Relaxed surfaces of TbH3 (P-3c1)

Miller indices refer to the conventional cell with roughly a = 6.4 Å, c = 6.6 Å. A slab's termination, or an adsorbate's site, needn't be the most stable one. Unless it was free, the lattice is the bulk crystal's, which may come from another functional.

A (0001) slab with O added as an adsorbate (36 H, 1 O and 12 Tb atoms), relaxed in RPBE with the first 33 atoms held:
49
Lattice="6.4379 0 0 -3.219 5.5754 0 0 0 27.5993" pbc="T T F"
H 2.076 0.145 6.445
H 5.274 1.725 6.445
H 2.307 3.705 6.445
H 0 3.717 7.022
Tb 1.059 1.89 7.54
Tb -2.112 3.713 7.54
Tb 1.053 5.548 7.54
H 0 0 7.872
H 3.219 1.858 7.9
H -0.938 2.084 8.611
H 1.884 3.721 8.611
H -0.945 5.346 8.611
H 4.347 0.139 9.77
H 1.166 1.741 9.77
H 4.144 3.695 9.77
H 0 3.717 10.513
Tb -1.069 1.876 10.866
Tb 2.129 3.712 10.866
Tb -1.06 5.563 10.866
H 0 0 11.044
H 3.219 1.858 11.19
H 0.949 1.982 11.928
H -1.977 3.762 11.928
H 1.028 5.407 11.928
H 2.191 0.169 13.171
H 5.196 1.813 13.171
H 2.27 3.593 13.171
H 0 3.717 13.909
H 0 0 14.056
Tb 4.279 0.012 14.233
Tb 1.09 1.864 14.233
Tb 4.288 3.699 14.233
H 3.219 1.858 14.587
H 0 3.717 14.751
H -0.855 2.08 15.255
H 1.845 3.795 15.255
H -0.989 5.275 15.255
H 4.14 0.382 16.346
H 1.48 1.799 16.346
H 4.038 3.394 16.347
H 0.001 0 16.861
Tb 2.142 0.001 17.637
Tb 5.367 1.853 17.636
O 0 3.717 17.614
Tb 2.15 3.72 17.636
H 3.22 1.859 18.151
H 4.712 0.006 18.723
H 0.868 1.491 18.723
H 4.077 4.08 18.724

A (0001) slab with O added as an adsorbate (36 H, 1 O and 12 Tb atoms), relaxed in RPBE with the first 33 atoms held:
49
Lattice="6.4379 0 0 -3.219 5.5754 0 0 0 27.5993" pbc="T T F"
H 2.076 0.145 6.445
H 5.274 1.725 6.445
H 2.307 3.705 6.445
H 0 3.717 7.022
Tb 1.059 1.89 7.54
Tb -2.112 3.713 7.54
Tb 1.053 5.548 7.54
H 0 0 7.872
H 3.219 1.858 7.9
H -0.938 2.084 8.611
H 1.884 3.721 8.611
H -0.945 5.346 8.611
H 4.347 0.139 9.77
H 1.166 1.741 9.77
H 4.144 3.695 9.77
H 0 3.717 10.513
Tb -1.069 1.876 10.866
Tb 2.129 3.712 10.866
Tb -1.06 5.563 10.866
H 0 0 11.044
H 3.219 1.858 11.19
H 0.949 1.982 11.928
H -1.977 3.762 11.928
H 1.028 5.407 11.928
H 2.191 0.169 13.171
H 5.196 1.813 13.171
H 2.27 3.593 13.171
H 0 3.717 13.909
H 0 0 14.056
Tb 4.279 0.012 14.233
Tb 1.09 1.864 14.233
Tb 4.288 3.699 14.233
H 3.219 1.858 14.587
H -0.927 1.875 15.327
H 2.052 3.838 15.326
H -1.124 5.436 15.327
H 4.151 0.25 16.468
H 1.325 1.851 16.494
H 4.169 3.497 16.494
H 0.016 0.003 17.138
H -0.01 3.706 17.122
Tb 2.179 0.025 17.558
Tb 5.329 1.847 17.558
Tb 2.152 3.703 17.557
H 3.192 1.907 17.987
H 0.906 1.846 18.692
H -2.04 3.85 18.692
O 1.161 5.415 18.866
H 1.156 5.418 19.835

A (0001) slab with CO added as an adsorbate (1 C, 36 H, 1 O and 12 Tb atoms), relaxed in RPBE with the first 33 atoms held:
50
Lattice="6.4379 0 0 -3.219 5.5754 0 0 0 27.5993" pbc="T T F"
H 2.076 0.145 6.445
H 5.274 1.725 6.445
H 2.307 3.705 6.445
H 0 3.717 7.022
Tb 1.059 1.89 7.54
Tb -2.112 3.713 7.54
Tb 1.053 5.548 7.54
H 0 0 7.872
H 3.219 1.858 7.9
H -0.938 2.084 8.611
H 1.884 3.721 8.611
H -0.945 5.346 8.611
H 4.347 0.139 9.77
H 1.166 1.741 9.77
H 4.144 3.695 9.77
H 0 3.717 10.513
Tb -1.069 1.876 10.866
Tb 2.129 3.712 10.866
Tb -1.06 5.563 10.866
H 0 0 11.044
H 3.219 1.858 11.19
H 0.949 1.982 11.928
H -1.977 3.762 11.928
H 1.028 5.407 11.928
H 2.191 0.169 13.171
H 5.196 1.813 13.171
H 2.27 3.593 13.171
H 0 3.717 13.909
H 0 0 14.056
Tb 4.279 0.012 14.233
Tb 1.09 1.864 14.233
Tb 4.288 3.699 14.233
H 3.219 1.858 14.587
H -0.954 1.904 15.309
H 2.065 3.799 15.288
H -1.092 5.448 15.31
H 4.295 0.163 16.511
H 1.191 1.762 16.521
H 4.154 3.65 16.534
H 0.019 3.709 16.952
Tb -1.053 1.899 17.535
Tb -1.03 5.532 17.535
Tb 2.095 3.69 17.611
H 3.223 5.561 17.81
H 3.226 1.851 18.017
H 0.883 2.076 18.678
H -1.677 3.728 18.688
H 0.919 5.314 18.666
C 2.286 3.706 20.251
O 2.263 3.713 21.391

A (0001) slab with CO added as an adsorbate (1 C, 36 H, 1 O and 12 Tb atoms), relaxed in RPBE with the first 33 atoms held:
50
Lattice="6.4379 0 0 -3.219 5.5754 0 0 0 27.5993" pbc="T T F"
H 2.076 0.145 6.445
H 5.274 1.725 6.445
H 2.307 3.705 6.445
H 0 3.717 7.022
Tb 1.059 1.89 7.54
Tb -2.112 3.713 7.54
Tb 1.053 5.548 7.54
H 0 0 7.872
H 3.219 1.858 7.9
H -0.938 2.084 8.611
H 1.884 3.721 8.611
H -0.945 5.346 8.611
H 4.347 0.139 9.77
H 1.166 1.741 9.77
H 4.144 3.695 9.77
H 0 3.717 10.513
Tb -1.069 1.876 10.866
Tb 2.129 3.712 10.866
Tb -1.06 5.563 10.866
H 0 0 11.044
H 3.219 1.858 11.19
H 0.949 1.982 11.928
H -1.977 3.762 11.928
H 1.028 5.407 11.928
H 2.191 0.169 13.171
H 5.196 1.813 13.171
H 2.27 3.593 13.171
H 0 3.717 13.909
H 0 0 14.056
Tb 4.279 0.012 14.233
Tb 1.09 1.864 14.233
Tb 4.288 3.699 14.233
H 3.219 1.858 14.587
H -0.925 1.88 15.331
H 2.053 3.834 15.329
H -1.129 5.438 15.329
H 4.162 0.224 16.49
H 1.335 1.86 16.487
H 4.163 3.494 16.489
H -0.001 0.002 17.207
H -0.001 3.717 17.233
Tb 2.162 0.03 17.559
Tb 5.33 1.86 17.564
Tb 2.163 3.688 17.559
H 3.218 1.859 18.078
H 0.916 1.853 18.654
H -2.078 3.863 18.65
H 1.153 5.437 18.653
O 5.368 1.828 22.121
C 5.531 0.949 22.828

A (0001) slab (36 H and 12 Tb atoms), relaxed in RPBE with the first 33 atoms held:
48
Lattice="6.4379 0 0 -3.219 5.5754 0 0 0 27.5993" pbc="T T F"
H 2.076 0.145 6.445
H 5.274 1.725 6.445
H 2.307 3.705 6.445
H 0 3.717 7.022
Tb 1.059 1.89 7.54
Tb -2.112 3.713 7.54
Tb 1.053 5.548 7.54
H 0 0 7.872
H 3.219 1.858 7.9
H -0.938 2.084 8.611
H 1.884 3.721 8.611
H -0.945 5.346 8.611
H 4.347 0.139 9.77
H 1.166 1.741 9.77
H 4.144 3.695 9.77
H 0 3.717 10.513
Tb -1.069 1.876 10.866
Tb 2.129 3.712 10.866
Tb -1.06 5.563 10.866
H 0 0 11.044
H 3.219 1.858 11.19
H 0.949 1.982 11.928
H -1.977 3.762 11.928
H 1.028 5.407 11.928
H 2.191 0.169 13.171
H 5.196 1.813 13.171
H 2.27 3.593 13.171
H 0 3.717 13.909
H 0 0 14.056
Tb 4.279 0.012 14.233
Tb 1.09 1.864 14.233
Tb 4.288 3.699 14.233
H 3.219 1.858 14.587
H -0.929 1.879 15.329
H 2.051 3.835 15.328
H -1.132 5.439 15.329
H 4.167 0.226 16.49
H 1.321 1.847 16.491
H 4.151 3.508 16.49
H -0.011 3.717 17.16
H 6.428 0.002 17.287
Tb 2.163 0.022 17.559
Tb 5.321 1.871 17.559
Tb 2.145 3.683 17.561
H 3.209 1.858 18.075
H 0.898 1.909 18.654
H -2.048 3.835 18.65
H 1.097 5.41 18.651

A (0001) slab with C added as an adsorbate (1 C, 36 H and 12 Tb atoms), relaxed in RPBE with the first 33 atoms held:
49
Lattice="6.4379 0 0 -3.219 5.5754 0 0 0 27.5993" pbc="T T F"
H 2.076 0.145 6.445
H 5.274 1.725 6.445
H 2.307 3.705 6.445
H 0 3.717 7.022
Tb 1.059 1.89 7.54
Tb -2.112 3.713 7.54
Tb 1.053 5.548 7.54
H 0 0 7.872
H 3.219 1.858 7.9
H -0.938 2.084 8.611
H 1.884 3.721 8.611
H -0.945 5.346 8.611
H 4.347 0.139 9.77
H 1.166 1.741 9.77
H 4.144 3.695 9.77
H 0 3.717 10.513
Tb -1.069 1.876 10.866
Tb 2.129 3.712 10.866
Tb -1.06 5.563 10.866
H 0 0 11.044
H 3.219 1.858 11.19
H 0.949 1.982 11.928
H -1.977 3.762 11.928
H 1.028 5.407 11.928
H 2.191 0.169 13.171
H 5.196 1.813 13.171
H 2.27 3.593 13.171
H 0 3.717 13.909
H 0 0 14.056
Tb 4.279 0.012 14.233
Tb 1.09 1.864 14.233
Tb 4.288 3.699 14.233
H 3.219 1.858 14.587
H -0.991 1.82 15.301
H 2.14 3.817 15.307
H -1.125 5.494 15.253
H 1.175 1.753 16.441
H 0.042 3.64 16.416
H 4.322 0.111 16.653
H 4.186 3.7 16.654
Tb -0.907 1.99 17.528
Tb 1.947 3.64 17.53
Tb -1.045 5.532 17.489
H 3.145 5.485 17.987
H 3.339 1.878 18.073
H 1.11 1.773 18.494
C -0.169 4.026 19.05
H -0.64 4.846 19.653
H 0.208 3.366 19.854

A (0001) slab with N added as an adsorbate (36 H, 1 N and 12 Tb atoms, net moment 0.8 μB), relaxed in RPBE with the first 33 atoms held:
49
Lattice="6.4379 0 0 -3.219 5.5754 0 0 0 27.5993" pbc="T T F"
H 2.076 0.145 6.445
H 5.274 1.725 6.445
H 2.307 3.705 6.445
H 0 3.717 7.022
Tb 1.059 1.89 7.54
Tb -2.112 3.713 7.54
Tb 1.053 5.548 7.54
H 0 0 7.872
H 3.219 1.858 7.9
H -0.938 2.084 8.611
H 1.884 3.721 8.611
H -0.945 5.346 8.611
H 4.347 0.139 9.77
H 1.166 1.741 9.77
H 4.144 3.695 9.77
H 0 3.717 10.513
Tb -1.069 1.876 10.866
Tb 2.129 3.712 10.866
Tb -1.06 5.563 10.866
H 0 0 11.044
H 3.219 1.858 11.19
H 0.949 1.982 11.928
H -1.977 3.762 11.928
H 1.028 5.407 11.928
H 2.191 0.169 13.171
H 5.196 1.813 13.171
H 2.27 3.593 13.171
H 0 3.717 13.909
H 0 0 14.056
Tb 4.279 0.012 14.233
Tb 1.09 1.864 14.233
Tb 4.288 3.699 14.233
H 3.219 1.858 14.587
H -0.983 1.901 15.335
H 2.054 3.774 15.294
H -1.066 5.465 15.342
H 1.115 1.831 16.521
H 4.238 3.701 16.514
H 4.324 0.036 16.575
Tb 2.167 3.694 17.458
Tb 2.102 0.034 17.603
Tb -1.084 1.899 17.6
H 0.012 3.768 17.678
H 6.387 0.01 17.856
H 1.227 1.977 18.662
H 4.16 3.615 18.653
N 3.897 0.644 19.15
H 1.114 5.503 19.744
H 3.509 1.305 19.832
